Relaxed surfaces of KSn2Br5 (I4/mcm)

Miller indices refer to the conventional cell with roughly a = 8.4 Å, c = 14.8 Å. A slab's termination, or an adsorbate's site, needn't be the most stable one. Unless it was free, the lattice is the bulk crystal's, which may come from another functional.

A (101) slab with H2O added as an adsorbate (40 Br, 2 H, 8 K, 1 O and 16 Sn atoms), relaxed in r2SCAN+rVV10 with the first 51 atoms held:
67
Lattice="9.2607 0 0 -1.8498 14.8189 0 0 0 29.908" pbc="T T F"
Br 3.69 11.916 6.429
Br 4.566 0.945 6.685
Br 8.136 8.329 6.711
Sn 1.858 10.094 7.613
Sn 7.087 2.414 7.777
Br 5.761 4.785 7.837
Br 0.219 12.203 7.916
Br 2.022 6.562 8.423
K 6.46 10.727 8.434
Sn 3.175 13.76 8.507
K 2.83 3.276 8.555
Br 5.902 14.127 8.557
Sn -0.662 6.738 8.814
Br -0.32 3.316 9.677
Br 3.322 10.649 9.866
Br 5.63 1.89 10.098
Br -0.008 9.206 10.147
Br 2.147 0.424 10.307
Br 5.822 7.87 10.322
Sn 6.173 4.56 11.278
Sn 0.585 12.098 11.402
Br 7.064 11.878 11.532
Br 3.393 4.507 11.557
K 8.322 0.468 11.84
K 2.74 7.85 11.849
Br -0.332 6.256 12.302
Br 3.375 13.671 12.27
Sn 7.499 8.616 12.423
Sn 3.627 1.072 12.558
Br 6.467 2.944 13.504
Br 0.903 10.322 13.513
Br 5.542 6.491 13.734
Br 0.014 13.887 13.674
Br 0.939 2.615 13.903
Br 4.653 10.056 13.895
Sn 3.778 4.487 14.85
Sn 7.317 11.762 14.985
Br 2.18 6.707 15.138
Br 5.888 14.122 15.106
K 8.344 5.091 15.568
K 2.815 12.528 15.559
Br 4.012 1.052 15.851
Br 7.752 8.5 15.876
Sn 4.97 8.28 16.006
Sn 1.232 0.999 16.13
Br 5.259 5.135 17.101
Br -0.267 12.508 17.086
Br 1.775 3.669 17.31
Br 5.563 11.172 17.261
Br 2.234 9.73 17.542
Br 7.725 2.243 17.731
Sn 6.179 13.631 18.576
K 4.58 2.282 18.842
Br -0.342 6.187 18.864
Sn 2.425 6.596 18.905
K -0.919 9.62 19.044
Br 3.477 13.796 18.96
H 0.941 12.206 19.413
Br 1.657 0.749 19.539
Br 5.243 8.182 19.482
Sn 0.316 3.162 19.623
Sn 3.494 10.293 19.881
O 0.92 11.515 20.092
Br 2.874 4.578 20.714
Br 6.673 12.134 20.734
H 0.564 11.96 20.87
Br 1.835 8.351 21.024

A (101) slab with H2O added as an adsorbate (40 Br, 2 H, 8 K, 1 O and 16 Sn atoms), relaxed in r2SCAN+rVV10 with the first 51 atoms held:
67
Lattice="9.2607 0 0 -1.8498 14.8189 0 0 0 29.908" pbc="T T F"
Br 3.69 11.916 6.429
Br 4.566 0.945 6.685
Br 8.136 8.329 6.711
Sn 1.858 10.094 7.613
Sn 7.087 2.414 7.777
Br 5.761 4.785 7.837
Br 0.219 12.203 7.916
Br 2.022 6.562 8.423
K 6.46 10.727 8.434
Sn 3.175 13.76 8.507
K 2.83 3.276 8.555
Br 5.902 14.127 8.557
Sn -0.662 6.738 8.814
Br -0.32 3.316 9.677
Br 3.322 10.649 9.866
Br 5.63 1.89 10.098
Br -0.008 9.206 10.147
Br 2.147 0.424 10.307
Br 5.822 7.87 10.322
Sn 6.173 4.56 11.278
Sn 0.585 12.098 11.402
Br 7.064 11.878 11.532
Br 3.393 4.507 11.557
K 8.322 0.468 11.84
K 2.74 7.85 11.849
Br -0.332 6.256 12.302
Br 3.375 13.671 12.27
Sn 7.499 8.616 12.423
Sn 3.627 1.072 12.558
Br 6.467 2.944 13.504
Br 0.903 10.322 13.513
Br 5.542 6.491 13.734
Br 0.014 13.887 13.674
Br 0.939 2.615 13.903
Br 4.653 10.056 13.895
Sn 3.778 4.487 14.85
Sn 7.317 11.762 14.985
Br 2.18 6.707 15.138
Br 5.888 14.122 15.106
K 8.344 5.091 15.568
K 2.815 12.528 15.559
Br 4.012 1.052 15.851
Br 7.752 8.5 15.876
Sn 4.97 8.28 16.006
Sn 1.232 0.999 16.13
Br 5.259 5.135 17.101
Br -0.267 12.508 17.086
Br 1.775 3.669 17.31
Br 5.563 11.172 17.261
Br 2.234 9.73 17.542
Br 7.725 2.243 17.731
Sn 6.274 13.816 18.693
K 4.57 2.343 18.814
Br -0.351 6.232 18.888
Sn 2.372 6.615 18.919
K -0.898 9.658 18.939
Br 3.557 13.89 19.121
Br 5.358 8.15 19.48
Br 1.701 0.76 19.566
Sn 0.301 3.112 19.642
Sn 3.754 10.284 19.74
Br 2.844 4.61 20.737
Br 6.792 12.056 20.711
O 7.859 0.421 20.801
H 6.956 0.124 20.994
Br 1.896 8.481 20.974
H 6.574 14.73 21.4

A (101) slab (40 Br, 8 K and 16 Sn atoms), relaxed in r2SCAN+rVV10 with the first 51 atoms held:
64
Lattice="9.2607 0 0 -1.8498 14.8189 0 0 0 29.908" pbc="T T F"
Br 3.69 11.916 6.429
Br 4.566 0.945 6.685
Br 8.136 8.329 6.711
Sn 1.858 10.094 7.613
Sn 7.087 2.414 7.777
Br 5.761 4.785 7.837
Br 0.219 12.203 7.916
Br 2.022 6.562 8.423
K 6.46 10.727 8.434
Sn 3.175 13.76 8.507
K 2.83 3.276 8.555
Br 5.902 14.127 8.557
Sn -0.662 6.738 8.814
Br -0.32 3.316 9.677
Br 3.322 10.649 9.866
Br 5.63 1.89 10.098
Br -0.008 9.206 10.147
Br 2.147 0.424 10.307
Br 5.822 7.87 10.322
Sn 6.173 4.56 11.278
Sn 0.585 12.098 11.402
Br 7.064 11.878 11.532
Br 3.393 4.507 11.557
K 8.322 0.468 11.84
K 2.74 7.85 11.849
Br -0.332 6.256 12.302
Br 3.375 13.671 12.27
Sn 7.499 8.616 12.423
Sn 3.627 1.072 12.558
Br 6.467 2.944 13.504
Br 0.903 10.322 13.513
Br 5.542 6.491 13.734
Br 0.014 13.887 13.674
Br 0.939 2.615 13.903
Br 4.653 10.056 13.895
Sn 3.778 4.487 14.85
Sn 7.317 11.762 14.985
Br 2.18 6.707 15.138
Br 5.888 14.122 15.106
K 8.344 5.091 15.568
K 2.815 12.528 15.559
Br 4.012 1.052 15.851
Br 7.752 8.5 15.876
Sn 4.97 8.28 16.006
Sn 1.232 0.999 16.13
Br 5.259 5.135 17.101
Br -0.267 12.508 17.086
Br 1.775 3.669 17.31
Br 5.563 11.172 17.261
Br 2.234 9.73 17.542
Br 7.725 2.243 17.731
Sn 6.213 13.642 18.6
K 4.579 2.28 18.847
Br -0.34 6.258 18.847
Sn 2.38 6.635 18.896
K -0.912 9.654 18.968
Br 3.528 13.816 18.977
Br 5.324 8.182 19.493
Br 1.653 0.773 19.552
Sn 0.324 3.139 19.634
Sn 3.696 10.299 19.797
Br 2.84 4.621 20.705
Br 6.663 12.039 20.698
Br 1.881 8.452 20.992
